Relaxed structures from a DFT study of interstitial H in amorphous Ga-Zn oxide (Ga:Zn = 1:1)

They can include metastable forms and reference structures, such as a clean host or a free molecule. Learned potentials proposed many of the starting structures, and made any amorphous part.

A periodic cell (Ga36HO90Zn36, charge +1), relaxed in r2SCAN:
163
Lattice="12.6926 0 0 0 12.6926 0 0 0 12.6926" pbc="T T T"
O 4.193 9.301 0.029
Zn 10.692 2.772 0.127
O 10.953 7.897 0.142
O 5.605 3.023 0.214
O 7.608 0.004 0.32
O 2.012 3.484 0.368
O 11.665 4.821 0.397
Ga 7.373 6.758 0.426
O 4.298 12.569 0.43
O 8.711 2.971 0.68
Ga 1.204 1.888 0.773
Ga 2.453 9.246 0.838
Zn 7.238 10.778 0.805
O 8.901 5.889 0.955
O 9.223 10.451 1.125
O 12.172 2.295 1.349
Ga 8.205 1.333 1.405
O 2.194 11.012 1.422
O 4.002 5.398 1.535
Ga 5.091 8.769 1.535
O 11.919 11.778 1.501
O 6.062 7.239 1.602
O 0.607 8.932 1.675
Ga 3.331 12.396 1.97
Ga 5.79 3.001 2.097
Zn 2.817 4.044 2.103
Ga 10.135 11.684 2.105
O 2.116 1.102 2.191
Zn 12.14 4.248 2.25
O 6.02 10.186 2.224
Ga 0.567 10.735 2.225
O 9.677 0.74 2.313
Zn 8.704 4.463 2.347
O 3.385 8.357 2.259
O 6.684 4.568 2.351
O 6.779 1.559 2.549
Ga 5.373 5.865 2.655
Zn 11.124 1.841 3.002
Ga 12.528 7.899 2.981
O 10.43 3.655 3.128
O 4.28 3.037 3.168
O 1.254 3.867 3.21
O 12.372 6.021 3.217
O 10.794 8.231 3.358
O 4.172 12.15 3.628
Zn 6.02 0.283 3.818
Zn 1.593 1.993 3.852
Ga 2.767 7.941 3.933
O 7.869 8.723 3.924
Zn 10.427 6.483 4.013
Ga 6.72 10.101 3.979
O 0.709 10.933 4.001
O 10.31 11.375 3.953
O 7.568 11.777 3.97
O 8.781 5.513 4.061
O 5.544 6.677 4.248
O 12.484 1.338 4.342
Ga 1.134 5.407 4.316
O 2.848 6.131 4.322
Zn 9.653 9.349 4.295
O 0.958 7.992 4.412
Zn 7.451 6.908 4.53
Zn 12.053 12.057 4.607
Ga 4.403 2.746 4.985
Zn 9.971 4.133 4.995
O 3.11 9.326 5.059
Ga 3.865 10.991 5.096
Ga 8.918 11.861 5.213
O 5.75 1.537 5.322
O 2.716 2.116 5.505
Zn 1.18 9.707 5.455
O 5.642 10.532 5.465
Zn 4.34 6.18 5.647
O 0.691 4.625 5.882
O 4.557 4.263 6.045
O 10.615 5.909 5.957
O 9.225 10.2 5.987
O 10.675 2.749 6.092
Ga 12.142 1.685 6.176
O 7.764 7.023 6.44
O 2.707 11.568 6.463
O 11.837 12.539 6.454
O 8.525 0.353 6.568
Zn 1.914 3.543 6.816
Zn 2.357 0.758 6.931
Ga 6.67 1.473 6.9
O 12.635 9.658 6.934
Zn 12.124 5.464 7.05
Ga 9.342 6.509 7.129
O 4.645 7.252 7.218
O 7.878 2.816 7.348
Zn 9.588 1.894 7.401
O 0.762 2.013 7.439
Zn 6.064 10.696 7.372
Ga 9.368 9.671 7.712
Ga 12.193 11.311 7.749
Zn 6.476 7.094 7.772
Ga 4.684 4.067 7.865
O 6.229 12.653 7.949
O 5.371 2.386 8.122
O 0.563 6.678 8.078
O 9.916 7.979 8.14
Ga 0.484 8.454 8.235
O 2.945 3.998 8.401
O 8.92 5.275 8.449
O 4.559 10.095 8.409
O 7.739 10.286 8.428
Ga 2.876 11.041 8.397
Zn 8.269 12.187 8.377
Ga 3.915 8.344 8.465
O 10.523 10.944 8.503
O 3.269 0.244 8.621
Ga 7.509 4.056 8.65
O 2.224 9.09 8.612
O 11.535 4.553 8.741
O 5.982 5.118 8.674
O 10.858 1.404 8.779
O 0.94 11.479 8.919
Ga 4.934 0.869 9.084
Zn 12.295 2.731 9.086
Zn 0.291 5.575 9.635
O 7.171 7.693 9.562
Ga 9.977 4.491 9.886
Zn 9.158 7.485 9.916
O 12.524 8.943 9.916
O 4.117 7.291 10.026
O 8.553 0.301 10.085
Ga 2.654 3.458 10.169
Zn 10.975 10.236 10.24
O 8.179 3.584 10.281
O 0.859 3.683 10.328
H 3.77 5.585 10.347
Zn 5.9 6.472 10.341
Zn 7.333 9.493 10.343
Ga 10.064 1.329 10.434
Ga 1.138 10.31 10.544
Zn 2.272 0.333 10.619
O 2.845 11.154 10.611
O 5.714 0.715 10.713
O 3.396 1.91 10.698
O 9.406 9.341 10.805
O 10.678 3.064 10.889
O 10.047 6.068 10.874
O 3.631 4.843 10.974
Zn 2.538 7.429 11.011
Ga 7.209 12.538 11.246
O 0.906 6.379 11.307
O 6.51 10.805 11.491
O 12.302 10.947 11.457
Zn 12.542 8.025 11.766
Zn 4.457 11.02 11.833
O 1.638 8.919 11.871
O 6.482 5.577 11.951
O 0.969 0.703 12.068
O 10.591 0.69 12.076
Zn 7.433 3.726 12.051
Zn 4.657 1.505 12.178
Zn 0.704 4.598 12.178
Ga 12.107 12.464 12.421
Zn 4.721 4.796 12.58
O 7.761 8.432 12.559
Ga 10.435 6.102 12.678
Ga 9.49 9.04 12.657

A periodic cell (Ga36HO90Zn36, charge +1), relaxed in HSE06:
163
Lattice="12.6926 0 0 0 12.6926 0 0 0 12.6926" pbc="T T T"
O 4.192 9.31 0.038
Zn 10.688 2.764 0.121
O 10.95 7.892 0.136
O 5.605 3.02 0.221
O 7.607 0.006 0.319
O 1.998 3.481 0.382
O 11.666 4.829 0.395
Ga 7.373 6.759 0.427
O 4.281 12.575 0.432
O 8.708 2.963 0.678
Ga 1.195 1.889 0.784
Ga 2.455 9.256 0.844
Zn 7.246 10.773 0.801
O 8.899 5.887 0.945
O 9.231 10.449 1.122
O 12.167 2.298 1.35
Ga 8.201 1.333 1.404
O 2.192 11.009 1.447
O 4.01 5.389 1.538
Ga 5.089 8.767 1.535
O 11.914 11.766 1.487
O 6.057 7.239 1.594
O 0.606 8.93 1.677
Ga 3.325 12.401 1.974
Ga 5.794 3.004 2.099
Zn 2.821 4.037 2.105
Ga 10.136 11.689 2.096
O 2.115 1.107 2.196
Zn 12.139 4.254 2.248
O 6.028 10.171 2.223
Ga 0.557 10.729 2.221
O 9.677 0.74 2.299
O 3.383 8.352 2.25
Zn 8.706 4.477 2.353
O 6.685 4.567 2.353
O 6.779 1.563 2.546
Ga 5.378 5.863 2.649
Zn 11.116 1.848 3.001
Ga 12.526 7.898 2.978
O 10.432 3.662 3.131
O 4.29 3.038 3.172
O 1.256 3.876 3.216
O 12.379 6.025 3.217
O 10.804 8.232 3.382
O 4.171 12.146 3.625
Zn 6.017 0.296 3.821
Zn 1.582 2 3.857
Ga 2.767 7.942 3.921
O 7.861 8.73 3.943
O 10.287 11.39 3.945
Zn 10.444 6.483 4.031
Ga 6.709 10.101 3.98
O 0.664 10.913 3.995
O 7.549 11.775 3.989
O 8.792 5.521 4.064
O 5.547 6.663 4.242
O 12.476 1.332 4.345
Ga 1.14 5.417 4.315
O 2.849 6.143 4.324
Zn 9.644 9.363 4.278
O 0.962 7.979 4.397
Zn 7.451 6.907 4.537
Zn 12.033 12.058 4.606
Ga 4.401 2.753 4.986
Zn 9.968 4.129 4.997
O 3.097 9.337 5.031
Ga 3.862 10.991 5.092
Ga 8.904 11.857 5.218
O 5.751 1.552 5.324
Zn 1.166 9.689 5.434
O 2.721 2.116 5.506
O 5.63 10.519 5.462
Zn 4.345 6.179 5.645
O 0.71 4.654 5.888
O 10.612 5.901 5.968
O 9.242 10.209 5.987
O 10.677 2.732 6.079
O 4.555 4.261 6.051
Ga 12.141 1.671 6.178
O 7.763 7.004 6.444
O 2.726 11.571 6.467
O 11.86 12.529 6.458
O 8.519 0.351 6.568
Zn 1.915 3.542 6.809
Zn 2.363 0.757 6.936
Ga 6.662 1.481 6.901
O 12.653 9.644 6.937
Zn 12.132 5.474 7.052
Ga 9.34 6.506 7.132
O 4.645 7.255 7.223
Zn 9.582 1.894 7.383
O 0.76 2.017 7.43
O 7.869 2.815 7.354
Zn 6.051 10.698 7.371
Ga 9.372 9.677 7.707
Ga 12.205 11.293 7.742
Zn 6.477 7.086 7.773
Ga 4.688 4.061 7.865
O 6.224 12.659 7.94
O 5.37 2.382 8.125
O 0.563 6.684 8.087
O 9.898 7.982 8.134
Ga 0.5 8.455 8.245
O 2.954 3.986 8.399
O 8.925 5.27 8.447
O 4.553 10.09 8.411
O 7.743 10.291 8.417
Ga 2.879 11.041 8.398
Zn 8.246 12.194 8.379
Ga 3.917 8.339 8.472
O 10.543 10.925 8.498
O 3.275 0.24 8.625
O 2.232 9.084 8.627
Ga 7.515 4.059 8.65
O 11.534 4.56 8.748
O 5.985 5.108 8.671
O 10.846 1.418 8.775
O 0.949 11.462 8.909
Ga 4.935 0.866 9.081
Zn 12.288 2.741 9.08
Zn 0.297 5.576 9.636
O 7.166 7.693 9.565
Ga 9.976 4.494 9.888
Zn 9.155 7.485 9.913
O 12.537 8.941 9.922
O 4.112 7.282 10.028
O 8.544 0.308 10.086
Ga 2.659 3.461 10.163
Zn 10.983 10.224 10.235
O 8.178 3.595 10.28
O 0.868 3.689 10.323
Zn 5.9 6.469 10.34
Zn 7.345 9.499 10.335
Ga 10.06 1.331 10.426
H 3.764 5.593 10.36
Ga 1.142 10.311 10.541
Zn 2.278 0.334 10.64
O 2.842 11.158 10.614
O 5.708 0.702 10.709
O 3.39 1.915 10.699
O 9.412 9.338 10.81
O 10.667 3.063 10.885
O 10.039 6.066 10.876
O 3.639 4.84 10.97
Zn 2.536 7.443 11.016
O 0.912 6.382 11.308
Ga 7.208 12.54 11.25
O 12.309 10.954 11.442
O 6.52 10.808 11.488
Zn 12.554 8.026 11.774
Zn 4.458 11.024 11.84
O 1.644 8.929 11.879
O 6.481 5.583 11.955
O 0.967 0.703 12.083
O 10.602 0.688 12.056
Zn 7.437 3.734 12.053
Zn 4.66 1.506 12.172
Zn 0.707 4.601 12.175
Ga 12.108 12.461 12.413
Zn 4.725 4.791 12.58
O 7.772 8.426 12.566
Ga 10.434 6.1 12.674
Ga 9.494 9.036 12.658

A periodic cell (Ga36HO90Zn36, charge -1), relaxed in r2SCAN:
163
Lattice="12.6926 0 0 0 12.6926 0 0 0 12.6926" pbc="T T T"
O 4.301 9.337 0.049
Zn 10.695 2.792 0.128
O 10.981 7.898 0.07
O 5.633 3.016 0.224
H 2.704 7.186 0.313
O 7.629 12.684 0.286
O 1.979 3.495 0.409
O 11.627 4.789 0.409
Ga 7.362 6.777 0.369
O 4.284 12.583 0.384
O 8.715 2.971 0.669
Ga 2.522 8.941 0.68
Zn 7.274 10.735 0.732
Ga 1.214 1.874 0.782
O 8.9 5.915 0.93
O 9.277 10.453 1.082
O 2.276 10.865 1.344
Ga 8.218 1.319 1.377
O 12.181 2.287 1.357
O 11.977 11.726 1.448
O 4.099 5.308 1.611
O 6.105 7.245 1.618
O 0.639 8.816 1.619
Ga 5.144 8.804 1.569
Ga 3.316 12.301 1.911
Ga 5.797 2.994 2.099
Zn 2.829 4.042 2.124
Ga 0.65 10.628 2.11
Ga 10.197 11.672 2.067
O 2.104 1.027 2.179
O 6.117 10.21 2.223
O 9.702 0.721 2.279
Zn 12.162 4.229 2.253
Zn 8.719 4.481 2.324
O 6.721 4.53 2.433
O 3.495 8.439 2.36
O 6.797 1.54 2.529
Ga 5.446 5.873 2.685
Zn 11.128 1.831 2.996
Ga 12.567 7.856 2.955
O 10.427 3.643 3.122
O 4.282 2.951 3.162
O 1.274 3.865 3.233
O 12.369 5.986 3.225
O 10.84 8.222 3.357
O 4.178 12.111 3.583
Zn 6.012 0.27 3.785
Zn 1.641 1.978 3.828
O 7.912 8.73 3.948
O 0.695 10.828 3.91
O 10.343 11.375 3.924
Zn 10.446 6.485 4.013
Ga 2.829 7.93 3.96
Ga 6.767 10.118 3.981
O 7.592 11.801 4.002
O 8.796 5.532 4.054
O 12.517 1.322 4.31
Ga 1.161 5.426 4.331
O 5.571 6.701 4.276
Zn 9.705 9.362 4.269
O 2.892 6.113 4.358
O 0.994 7.913 4.397
Zn 12.13 12.03 4.544
Zn 7.473 6.928 4.561
Ga 4.433 2.751 4.986
Zn 9.964 4.131 4.982
O 3.084 9.319 5.117
Ga 3.861 10.977 5.07
Ga 8.972 11.869 5.209
O 5.77 1.521 5.31
Zn 1.15 9.655 5.424
O 5.644 10.519 5.438
O 2.732 2.155 5.497
Zn 4.38 6.212 5.698
O 0.682 4.623 5.878
O 10.667 2.719 6.045
O 4.625 4.273 6.026
O 10.594 5.902 5.958
O 9.256 10.196 5.965
Ga 12.142 1.666 6.137
O 2.726 11.634 6.411
O 11.809 12.522 6.385
O 7.714 6.989 6.482
O 8.562 0.346 6.571
Zn 1.904 3.557 6.834
Zn 2.374 0.799 6.91
Ga 6.702 1.461 6.885
O 12.566 9.652 6.866
Zn 12.115 5.473 7.036
Ga 9.312 6.486 7.132
O 7.905 2.809 7.34
O 4.626 7.267 7.282
Zn 9.615 1.893 7.407
O 0.752 2.008 7.402
Zn 6.052 10.703 7.352
Ga 9.345 9.642 7.687
Ga 12.162 11.305 7.703
Ga 4.689 4.068 7.851
Zn 6.45 7.093 7.862
O 6.259 12.655 7.942
O 0.553 6.699 8.025
O 5.404 2.392 8.09
O 9.874 7.956 8.141
Ga 0.485 8.479 8.193
Ga 2.859 11.085 8.346
O 2.962 4 8.385
O 8.927 5.236 8.441
O 2.201 9.181 8.419
O 4.546 10.157 8.385
O 7.717 10.252 8.397
O 10.473 10.963 8.449
Zn 8.315 12.143 8.37
Ga 3.875 8.402 8.524
O 3.278 0.302 8.589
Ga 7.507 4.028 8.662
O 11.553 4.536 8.716
O 5.988 5.091 8.675
O 10.888 1.412 8.779
O 0.918 11.517 8.841
Ga 4.952 0.886 9.061
Zn 12.352 2.73 9.094
Zn 0.314 5.593 9.589
O 7.106 7.614 9.649
O 12.477 8.983 9.828
Ga 10 4.479 9.868
Zn 9.082 7.45 9.918
O 8.583 0.289 10.068
O 4.11 7.567 10.125
Ga 2.759 3.641 10.236
Zn 10.936 10.218 10.183
O 8.203 3.532 10.277
O 0.919 3.692 10.304
Zn 5.592 6.363 10.344
Zn 7.248 9.43 10.34
Ga 10.076 1.341 10.43
Ga 1.125 10.358 10.502
O 2.841 11.239 10.538
Zn 2.308 0.423 10.598
O 5.75 0.772 10.685
O 3.426 2.002 10.687
O 9.374 9.324 10.764
O 10.718 3.07 10.877
O 10.016 6.047 10.86
O 3.666 5.037 11.005
Ga 7.213 12.538 11.213
O 0.807 6.327 11.278
Zn 2.755 6.934 11.348
O 12.243 11.05 11.317
O 6.511 10.818 11.441
Zn 12.625 8.041 11.696
O 1.586 9.049 11.747
Zn 4.394 11.006 11.806
O 6.485 5.571 11.938
O 0.977 0.727 12.049
Zn 7.429 3.754 12.041
O 10.592 0.732 12.091
Zn 4.665 1.524 12.155
Zn 0.67 4.576 12.155
Ga 12.111 12.483 12.388
Zn 4.674 4.767 12.575
O 7.767 8.48 12.589
Ga 9.521 9.036 12.611
Ga 10.448 6.111 12.653

A periodic cell (Ga36HO90Zn36, charge -1), relaxed in HSE06:
163
Lattice="12.6926 0 0 0 12.6926 0 0 0 12.6926" pbc="T T T"
Zn 10.691 2.787 0.123
O 10.977 7.894 0.065
O 4.299 9.344 0.056
O 5.634 3.013 0.229
H 2.707 7.193 0.318
O 7.629 12.689 0.286
O 1.963 3.488 0.421
O 11.626 4.794 0.407
Ga 7.364 6.776 0.375
O 4.268 12.589 0.388
O 8.712 2.964 0.667
Ga 2.524 8.944 0.68
Zn 7.28 10.735 0.731
Ga 1.204 1.871 0.793
O 8.9 5.912 0.922
O 9.283 10.451 1.078
Ga 8.214 1.321 1.378
O 12.175 2.289 1.36
O 2.275 10.863 1.369
O 11.972 11.713 1.434
O 4.104 5.299 1.613
O 6.102 7.245 1.613
O 0.635 8.813 1.624
Ga 5.141 8.801 1.568
Ga 3.309 12.304 1.917
Ga 5.801 3 2.1
Zn 2.832 4.033 2.122
Ga 0.643 10.621 2.107
Ga 10.197 11.676 2.056
O 2.103 1.033 2.184
O 6.122 10.196 2.221
O 9.7 0.72 2.267
Zn 12.161 4.234 2.252
Zn 8.721 4.494 2.329
O 6.722 4.531 2.433
O 3.496 8.432 2.354
O 6.797 1.546 2.526
Ga 5.448 5.872 2.677
Zn 11.119 1.838 2.994
Ga 12.562 7.855 2.954
O 10.429 3.65 3.126
O 4.292 2.956 3.168
O 1.277 3.872 3.238
O 12.377 5.989 3.227
O 10.847 8.22 3.381
O 4.178 12.109 3.582
Zn 6.01 0.284 3.79
Zn 1.629 1.982 3.834
Ga 2.824 7.935 3.949
O 0.657 10.816 3.902
O 10.321 11.386 3.914
Zn 10.464 6.481 4.032
O 7.902 8.738 3.964
Ga 6.755 10.119 3.981
O 7.574 11.799 4.019
O 8.806 5.538 4.058
O 12.508 1.317 4.313
Ga 1.167 5.432 4.329
O 5.576 6.681 4.271
Zn 9.693 9.374 4.25
O 2.89 6.128 4.359
O 0.996 7.908 4.385
Zn 12.109 12.03 4.54
Zn 7.473 6.926 4.565
Ga 4.43 2.757 4.987
Zn 9.961 4.126 4.985
O 3.073 9.33 5.091
Ga 3.858 10.979 5.067
Ga 8.958 11.864 5.211
O 5.771 1.538 5.314
Zn 1.137 9.644 5.404
O 5.633 10.51 5.435
O 2.737 2.151 5.499
Zn 4.382 6.209 5.693
O 0.705 4.65 5.885
O 10.67 2.704 6.035
O 4.613 4.27 6.037
O 10.593 5.892 5.97
O 9.27 10.203 5.962
Ga 12.142 1.652 6.139
O 2.743 11.635 6.416
O 11.832 12.512 6.389
O 7.72 6.974 6.482
O 8.559 0.345 6.569
Zn 1.909 3.554 6.829
Zn 2.378 0.795 6.915
Ga 6.694 1.472 6.887
O 12.582 9.64 6.871
Zn 12.125 5.481 7.039
Ga 9.313 6.484 7.135
O 7.896 2.81 7.345
O 4.63 7.275 7.279
Zn 6.042 10.707 7.35
Zn 9.609 1.893 7.39
O 0.749 2.012 7.393
Ga 9.351 9.65 7.68
Ga 12.175 11.289 7.698
Ga 4.69 4.063 7.857
Zn 6.453 7.088 7.854
O 6.256 12.662 7.933
O 0.553 6.705 8.036
O 5.403 2.389 8.096
O 9.861 7.96 8.132
Ga 0.502 8.481 8.2
Ga 2.862 11.082 8.348
O 2.968 3.99 8.389
O 8.931 5.233 8.439
O 2.213 9.178 8.42
O 4.545 10.154 8.39
O 7.724 10.259 8.385
O 10.49 10.948 8.443
Zn 8.295 12.152 8.37
Ga 3.881 8.4 8.525
O 3.286 0.296 8.592
Ga 7.511 4.034 8.661
O 11.55 4.544 8.723
O 5.989 5.085 8.673
O 10.876 1.425 8.777
O 0.927 11.504 8.833
Ga 4.954 0.882 9.059
Zn 12.343 2.739 9.086
Zn 0.319 5.591 9.591
O 7.109 7.62 9.641
O 12.493 8.984 9.831
Ga 9.997 4.481 9.871
Zn 9.087 7.453 9.914
O 8.575 0.297 10.069
O 4.113 7.555 10.117
Ga 2.756 3.636 10.236
Zn 10.945 10.208 10.175
O 8.197 3.545 10.274
O 0.92 3.692 10.301
Zn 5.613 6.376 10.343
Zn 7.267 9.441 10.329
Ga 10.073 1.342 10.425
Ga 1.126 10.361 10.503
O 2.836 11.241 10.538
Zn 2.31 0.421 10.613
O 5.744 0.755 10.681
O 3.42 2.002 10.692
O 9.382 9.322 10.769
O 10.702 3.07 10.874
O 10.008 6.045 10.863
O 3.65 5.026 11.018
Ga 7.213 12.54 11.217
O 0.809 6.328 11.28
Zn 2.759 6.921 11.344
O 12.246 11.06 11.3
O 6.525 10.819 11.442
Zn 12.638 8.04 11.704
O 1.58 9.07 11.762
Zn 4.389 11.011 11.814
O 6.485 5.577 11.943
Zn 7.432 3.759 12.042
O 0.974 0.725 12.064
O 10.602 0.731 12.075
Zn 4.67 1.523 12.151
Zn 0.67 4.575 12.153
Ga 12.111 12.479 12.381
Zn 4.682 4.764 12.574
Ga 10.447 6.109 12.649
O 7.781 8.469 12.591
Ga 9.524 9.032 12.612

A periodic cell (Ga36HO90Zn36, charge +1), relaxed in r2SCAN:
163
Lattice="12.6926 0 0 0 12.6926 0 0 0 12.6926" pbc="T T T"
O 4.274 9.37 0.046
Zn 10.645 2.737 0.139
O 10.971 7.886 0.141
O 5.636 3.052 0.207
O 7.576 0.018 0.269
O 1.913 3.339 0.41
O 11.608 4.769 0.42
Ga 7.365 6.788 0.358
O 4.281 12.582 0.421
O 8.695 2.969 0.662
Ga 2.515 9.213 0.746
Zn 7.259 10.758 0.742
Ga 1.06 1.702 0.916
O 8.877 5.894 0.916
O 9.249 10.472 1.083
Ga 8.175 1.329 1.373
O 12.102 2.292 1.41
O 2.208 10.967 1.396
O 4.032 5.351 1.534
Ga 5.134 8.793 1.541
O 11.931 11.759 1.469
O 6.067 7.235 1.564
O 0.621 8.878 1.594
Ga 3.338 12.35 1.966
Ga 5.789 3.016 2.087
Ga 10.15 11.694 2.082
Zn 2.848 4.09 2.212
O 3.416 8.344 2.222
O 6.075 10.204 2.219
Ga 0.569 10.675 2.16
O 9.656 0.741 2.274
O 2.082 1.026 2.272
Zn 12.086 4.237 2.283
Zn 8.681 4.502 2.347
O 6.678 4.566 2.421
O 6.757 1.552 2.519
Ga 5.387 5.891 2.649
Ga 12.533 7.872 2.907
Zn 11.044 1.839 3.07
O 10.369 3.653 3.145
O 4.273 2.993 3.157
O 1.245 3.893 3.192
O 12.324 6.007 3.183
O 10.831 8.266 3.364
O 4.179 12.126 3.622
Zn 6.007 0.287 3.796
Zn 1.598 2.029 3.896
Ga 2.825 7.927 3.9
O 7.907 8.75 3.939
O 0.634 10.82 3.949
O 10.317 11.412 3.936
Zn 10.41 6.53 4.012
Ga 6.741 10.117 3.977
O 7.562 11.802 4.007
O 8.77 5.565 4.055
O 5.524 6.768 4.219
O 12.483 1.338 4.332
Ga 1.128 5.491 4.301
O 2.897 6.109 4.302
O 0.988 7.87 4.342
Zn 9.689 9.389 4.292
Zn 7.438 6.951 4.54
Zn 12.092 12.05 4.583
Ga 4.435 2.776 4.983
Zn 9.941 4.167 5.004
O 3.04 9.354 5.024
Ga 3.858 10.993 5.111
Ga 8.942 11.887 5.21
O 5.781 1.562 5.293
Zn 1.102 9.594 5.392
O 5.627 10.48 5.448
O 2.74 2.179 5.518
Zn 4.378 6.242 5.672
O 0.688 4.663 5.846
O 10.599 5.922 5.949
O 4.629 4.307 6.014
O 9.268 10.234 5.99
O 10.683 2.756 6.057
Ga 12.134 1.674 6.169
O 11.859 12.526 6.432
O 7.724 7.011 6.454
O 2.791 11.682 6.489
O 8.565 0.391 6.561
Ga 6.746 1.492 6.843
Zn 1.903 3.599 6.804
O 12.615 9.632 6.901
Zn 2.372 0.841 6.969
Zn 12.112 5.466 7.029
Ga 9.319 6.519 7.119
O 4.645 7.335 7.236
O 7.91 2.869 7.309
Zn 6.088 10.669 7.337
Zn 9.611 1.947 7.408
O 0.761 2.048 7.412
Ga 9.386 9.668 7.708
Ga 12.209 11.297 7.733
Ga 4.728 4.057 7.825
Zn 6.465 7.127 7.825
O 6.28 12.643 7.863
O 0.585 6.668 8.04
O 5.425 2.376 8.081
O 9.911 7.974 8.132
Ga 0.526 8.448 8.205
O 2.997 3.963 8.366
O 4.557 10.218 8.403
O 7.75 10.279 8.409
Ga 2.858 11.129 8.397
Zn 8.327 12.167 8.352
O 8.929 5.297 8.458
Ga 3.929 8.454 8.502
O 2.223 9.181 8.549
O 10.542 10.939 8.509
Ga 7.523 4.079 8.643
O 3.248 0.38 8.722
O 11.527 4.54 8.716
O 5.983 5.112 8.67
O 10.879 1.422 8.763
O 0.94 11.486 8.903
Ga 5.018 0.805 8.964
Zn 12.338 2.735 9.069
Zn 0.218 5.629 9.619
O 7.152 7.648 9.611
Ga 9.987 4.472 9.882
Zn 9.125 7.438 9.901
O 12.566 8.882 9.889
O 8.523 0.363 10.035
O 4.172 7.569 10.085
Ga 2.732 3.687 10.172
Zn 11.031 10.129 10.206
O 8.21 3.564 10.259
O 0.889 3.709 10.282
Zn 5.698 6.436 10.318
Zn 7.318 9.452 10.342
Ga 10.074 1.329 10.412
Ga 1.227 10.209 10.514
O 2.846 11.21 10.616
Zn 2.343 0.418 10.71
O 5.647 0.713 10.662
O 9.423 9.306 10.782
O 10.711 3.052 10.9
O 10.071 6.05 10.863
Zn 2.639 6.946 11.005
O 3.195 2.153 11.088
O 3.506 5.082 11.082
Ga 7.188 12.562 11.192
O 0.801 6.305 11.333
O 6.523 10.826 11.431
O 12.361 10.822 11.456
Zn 12.628 8.028 11.823
O 1.762 8.788 11.792
Zn 4.477 11.034 11.785
O 6.494 5.586 11.904
O 10.596 0.633 12.03
Zn 7.452 3.771 12.029
O 0.933 0.652 12.117
Zn 0.526 4.492 12.079
Zn 4.718 1.509 12.195
Ga 12.085 12.356 12.349
H 2.508 2.974 12.379
Zn 4.716 4.814 12.518
O 7.763 8.489 12.579
Ga 9.52 9.042 12.634
Ga 10.434 6.101 12.667
